Computed properties of Co3Cu2AgSb6 (R-3)

This crystal was derived from CoPdSb2 (P-3m1; itself a constructed crystal) by replacing 33.3% of the Pd by Ag in an ordered pattern, then replacing Pd by Cu.

Our DFT code relaxed the cell in r2SCAN, with our DFT code's soft PAW datasets, plane waves to 500 eV, Gaussian smearing of 0.1 eV. That geometry also served for the hybrid HSE06 (our DFT code). A copy was also relaxed with PBEsol (our DFT code) and the machine-learned potential PET-OMat-S.

Computing times, on virtual CPUs of a shared AMD EPYC server
Method | k-points | One run
r2SCAN (our DFT code) | 5×5×5 | 71 s on 1 CPU
r2SCAN (VASP) | 5×5×5 | not given
PBEsol (our DFT code) | 5×5×5 | 43 s on 1 CPU
OFR2 (VASP) | 5×5×5 | not given
r2SCAN+rVV10 (our DFT code) | 5×5×5 | 52 s on 1 CPU
HSE06 (our DFT code) | 5×5×5 | 2.1 min on 8 CPUs
PET-OMat-S | n/a | under 1 s on 1 CPU
One run is the wall time to compute the 12-atom cell from scratch, at fixed geometry with those k-points, plus any analysis of its bands, orbitals and charges, which differs between methods.

The properties listed below are for a state with no moment on Co. HSE06 tends to make a metal's bands too wide and its moments too large, so a GGA is often nearer to measurement. The density of states is a broadened average over interpolated bands, and can be 20% or more from the value at the Fermi level itself.

Property | r2SCAN | HSE06 | PBEsol | PET-OMat-S
Formation energy (eV/atom) | 0.024 | n/a | −0.075 | −0.062
Volume per atom (Å³) | 18.59 | n/a | 18.14 | 19.03
Bulk modulus (GPa) | n/a | n/a | n/a | 92
Density of states within 0.4 eV of E_F (states/eV per atom) | 0.59 | 0.41 | 0.62 | n/a

It has no band gap in r2SCAN. It has none in HSE06 either.

At 0 K, PET-OMat-S finds no imaginary vibration at the zone centre. In r2SCAN it is unstable against its elements.

data_Co3Cu2AgSb6
_symmetry_space_group_name_H-M 'R-3'
_symmetry_Int_Tables_number 148
_cell_length_a 6.988
_cell_length_b 6.988
_cell_length_c 15.829
_cell_angle_alpha 90
_cell_angle_beta 90
_cell_angle_gamma 120
loop_
_atom_site_label
_atom_site_fract_x
_atom_site_fract_y
_atom_site_fract_z
Co1 0 0 0.1697
Co2 0 0 0.5
Ag1 0 0 0
Cu1 0 0 0.3344
Sb1 0.0074 0.3328 0.2372